Relaxed structures from a DFT study of a vacancy of S next to interstitial H in WS2 (P63/mmc); 2H polytype, at the measured lattice

They can include metastable forms, forms that only their symmetry keeps from distorting, and reference structures, such as a clean host or a free molecule. Many lattices were held, and may come from another functional. Learned potentials proposed many of the starting structures, and made any amorphous part.

A supercell with the defect (1 H, 47 S and 24 W atoms, charge +1), relaxed in r2SCAN:
72
Lattice="-9.459 5.4612 0 -9.459 -5.4612 0 3.153 0 12.323" pbc="T T T"
S -7.88 -4.558 1.509
S -12.607 -1.829 1.507
S -9.456 -1.829 1.508
S -6.3 -1.826 1.508
S -3.145 -1.823 1.511
S -14.183 0.906 1.507
S -11.032 0.905 1.508
S -7.881 0.905 1.508
S -4.724 0.903 1.509
S -1.573 0.898 1.512
S -9.461 3.637 1.511
S -6.304 3.635 1.507
W -9.455 -3.649 3.074
W -6.301 -3.648 3.071
W -14.183 -0.917 3.069
W -11.031 -0.917 3.071
W -7.878 -0.918 3.07
W -4.724 -0.918 3.074
W -1.573 -0.917 3.081
W -12.607 1.814 3.073
W -9.456 1.814 3.073
W -6.302 1.813 3.07
W -3.149 1.812 3.073
W -7.879 4.543 3.072
S -7.878 -4.556 4.635
S -12.608 -1.826 4.636
S -9.455 -1.825 4.636
S -6.303 -1.826 4.636
S -3.152 -1.828 4.641
S -14.184 0.903 4.635
S -11.032 0.903 4.637
S -7.879 0.903 4.635
S -4.727 0.904 4.637
S -1.574 0.906 4.641
S -9.454 3.633 4.639
S -6.301 3.634 4.633
S -7.883 4.557 7.614
S -9.444 -3.63 7.668
S -6.322 -3.63 7.668
S -14.197 -0.927 7.677
S -11.041 -0.905 7.705
S -7.884 -0.9 7.697
S -4.726 -0.903 7.705
S -1.57 -0.926 7.675
S -12.617 1.824 7.704
S -9.474 1.841 7.675
S -6.292 1.841 7.677
S -3.15 1.824 7.705
W -7.884 -4.578 9.201
W -14.221 0.899 9.244
W -7.884 0.943 9.245
W -1.547 0.898 9.244
W -9.421 3.666 9.212
W -6.348 3.666 9.213
W -12.622 -1.816 9.269
W -9.458 -1.821 9.262
W -6.311 -1.821 9.262
W -3.147 -1.816 9.268
W -11.035 0.923 9.267
W -4.733 0.923 9.268
H -7.886 4.573 10.211
S -9.425 -3.68 10.804
S -6.342 -3.68 10.804
S -14.25 -0.909 10.806
S -11.035 -0.906 10.827
S -7.883 -0.887 10.816
S -4.731 -0.907 10.827
S -1.517 -0.91 10.806
S -12.633 1.814 10.82
S -3.132 1.813 10.821
S -9.432 1.877 10.805
S -6.336 1.877 10.806

A supercell with the defect (1 H, 47 S and 24 W atoms, charge +1), relaxed in HSE06:
72
Lattice="-9.459 5.4612 0 -9.459 -5.4612 0 3.153 0 12.323" pbc="T T T"
S -7.88 -4.558 1.521
S -12.607 -1.829 1.519
S -9.456 -1.829 1.52
S -6.3 -1.827 1.52
S -3.144 -1.824 1.522
S -14.183 0.905 1.519
S -11.031 0.904 1.52
S -7.88 0.904 1.519
S -4.724 0.902 1.521
S -1.573 0.898 1.523
S -9.46 3.636 1.522
S -6.303 3.634 1.519
W -9.455 -3.649 3.073
W -6.301 -3.648 3.071
W -14.183 -0.918 3.07
W -11.031 -0.918 3.071
W -7.878 -0.918 3.07
W -4.724 -0.918 3.073
W -1.572 -0.918 3.079
W -12.606 1.814 3.072
W -9.455 1.813 3.072
W -6.301 1.813 3.07
W -3.148 1.812 3.073
W -7.879 4.543 3.072
S -7.877 -4.557 4.623
S -12.608 -1.826 4.623
S -9.455 -1.826 4.623
S -6.303 -1.827 4.623
S -3.151 -1.828 4.627
S -14.184 0.903 4.623
S -11.031 0.902 4.624
S -7.878 0.903 4.623
S -4.726 0.904 4.624
S -1.573 0.905 4.628
S -9.454 3.633 4.626
S -6.3 3.634 4.621
S -7.884 4.557 7.632
S -9.442 -3.631 7.68
S -6.327 -3.631 7.68
S -14.199 -0.929 7.689
S -11.042 -0.904 7.715
S -7.884 -0.899 7.707
S -4.727 -0.903 7.715
S -1.569 -0.928 7.687
S -12.618 1.824 7.713
S -9.476 1.844 7.687
S -6.292 1.844 7.689
S -3.151 1.824 7.715
W -7.885 -4.577 9.205
W -14.221 0.9 9.243
W -7.885 0.945 9.243
W -1.548 0.899 9.243
W -9.424 3.666 9.214
W -6.346 3.667 9.216
W -12.622 -1.816 9.267
W -9.458 -1.82 9.261
W -6.311 -1.82 9.261
W -3.148 -1.816 9.266
W -11.036 0.923 9.264
W -4.733 0.923 9.266
H -7.887 4.571 10.218
S -9.428 -3.676 10.793
S -6.34 -3.676 10.793
S -14.246 -0.907 10.794
S -11.036 -0.905 10.814
S -7.884 -0.886 10.803
S -4.732 -0.906 10.814
S -1.523 -0.908 10.794
S -12.634 1.814 10.806
S -3.133 1.813 10.807
S -9.435 1.874 10.793
S -6.334 1.874 10.793

A supercell with the defect (1 H, 47 S and 24 W atoms, charge +1), relaxed in PBEsol:
72
Lattice="-9.459 5.4612 0 -9.459 -5.4612 0 3.153 0 12.323" pbc="T T T"
S -7.879 -4.562 1.509
S -12.606 -1.833 1.506
S -9.455 -1.833 1.508
S -6.299 -1.83 1.507
S -3.144 -1.827 1.513
S -14.182 0.902 1.507
S -11.03 0.903 1.508
S -7.879 0.901 1.507
S -4.722 0.899 1.509
S -1.572 0.896 1.514
S -9.458 3.634 1.513
S -6.303 3.632 1.507
W -9.453 -3.652 3.075
W -6.3 -3.651 3.071
W -14.181 -0.921 3.069
W -11.03 -0.92 3.071
W -7.877 -0.922 3.07
W -4.723 -0.921 3.075
W -1.571 -0.921 3.082
W -12.605 1.81 3.073
W -9.454 1.81 3.074
W -6.3 1.81 3.07
W -3.147 1.809 3.074
W -7.877 4.54 3.074
S -7.876 -4.56 4.637
S -12.607 -1.828 4.636
S -9.454 -1.828 4.636
S -6.303 -1.83 4.637
S -3.151 -1.832 4.642
S -14.183 0.899 4.636
S -11.031 0.899 4.638
S -7.877 0.899 4.636
S -4.726 0.901 4.638
S -1.573 0.903 4.643
S -9.452 3.629 4.641
S -6.299 3.631 4.635
S -7.885 4.56 7.615
S -9.446 -3.625 7.664
S -6.324 -3.625 7.664
S -14.198 -0.927 7.676
S -11.044 -0.901 7.703
S -7.885 -0.896 7.694
S -4.727 -0.899 7.703
S -1.571 -0.926 7.674
S -12.62 1.827 7.703
S -9.479 1.844 7.673
S -6.29 1.845 7.675
S -3.151 1.827 7.704
W -7.885 -4.57 9.199
W -14.225 0.901 9.242
W -7.886 0.948 9.242
W -1.546 0.9 9.242
W -9.424 3.667 9.213
W -6.349 3.667 9.215
W -12.622 -1.813 9.269
W -9.46 -1.817 9.261
W -6.312 -1.816 9.26
W -3.15 -1.812 9.268
W -11.038 0.925 9.266
W -4.733 0.925 9.268
H -7.888 4.581 10.207
S -9.427 -3.672 10.803
S -6.343 -3.672 10.803
S -14.249 -0.907 10.806
S -11.036 -0.903 10.828
S -7.885 -0.881 10.814
S -4.733 -0.904 10.828
S -1.522 -0.908 10.806
S -12.639 1.815 10.819
S -3.13 1.814 10.821
S -9.436 1.876 10.805
S -6.336 1.876 10.805

A supercell with the defect (1 H, 47 S and 24 W atoms, charge +1), relaxed in RPBE:
72
Lattice="-9.459 5.4612 0 -9.459 -5.4612 0 3.153 0 12.323" pbc="T T T"
S -7.88 -4.561 1.491
S -12.607 -1.832 1.489
S -9.456 -1.832 1.49
S -6.3 -1.83 1.49
S -3.144 -1.827 1.491
S -14.183 0.902 1.489
S -11.031 0.902 1.49
S -7.88 0.901 1.49
S -4.724 0.899 1.491
S -1.573 0.894 1.491
S -9.46 3.634 1.49
S -6.303 3.632 1.489
W -9.455 -3.653 3.072
W -6.3 -3.651 3.07
W -14.182 -0.921 3.069
W -11.031 -0.921 3.07
W -7.877 -0.922 3.069
W -4.723 -0.921 3.072
W -1.572 -0.921 3.077
W -12.606 1.811 3.071
W -9.455 1.81 3.071
W -6.301 1.809 3.069
W -3.147 1.809 3.071
W -7.879 4.54 3.07
S -6.3 3.631 4.649
S -7.877 -4.56 4.65
S -12.607 -1.83 4.651
S -9.455 -1.829 4.651
S -6.302 -1.83 4.652
S -3.151 -1.831 4.655
S -14.183 0.9 4.651
S -11.032 0.9 4.652
S -7.878 0.9 4.651
S -4.726 0.901 4.652
S -1.574 0.902 4.655
S -9.454 3.63 4.653
S -7.884 4.56 7.598
S -9.446 -3.626 7.652
S -6.322 -3.626 7.652
S -14.197 -0.924 7.662
S -11.042 -0.901 7.69
S -7.884 -0.897 7.682
S -4.727 -0.899 7.69
S -1.572 -0.924 7.661
S -12.618 1.827 7.689
S -9.476 1.843 7.66
S -6.291 1.844 7.662
S -3.151 1.827 7.691
W -7.885 -4.574 9.202
W -14.222 0.902 9.246
W -7.885 0.948 9.246
W -1.547 0.901 9.246
W -9.422 3.669 9.213
W -6.348 3.67 9.215
W -12.622 -1.813 9.272
W -9.459 -1.818 9.265
W -6.311 -1.818 9.264
W -3.148 -1.812 9.271
W -11.036 0.926 9.269
W -4.734 0.926 9.271
H -7.887 4.578 10.22
S -9.424 -3.677 10.823
S -6.344 -3.677 10.823
S -14.252 -0.906 10.825
S -11.036 -0.903 10.846
S -7.884 -0.883 10.834
S -4.732 -0.904 10.846
S -1.517 -0.907 10.825
S -12.636 1.816 10.838
S -3.131 1.815 10.84
S -9.433 1.881 10.824
S -6.336 1.881 10.825
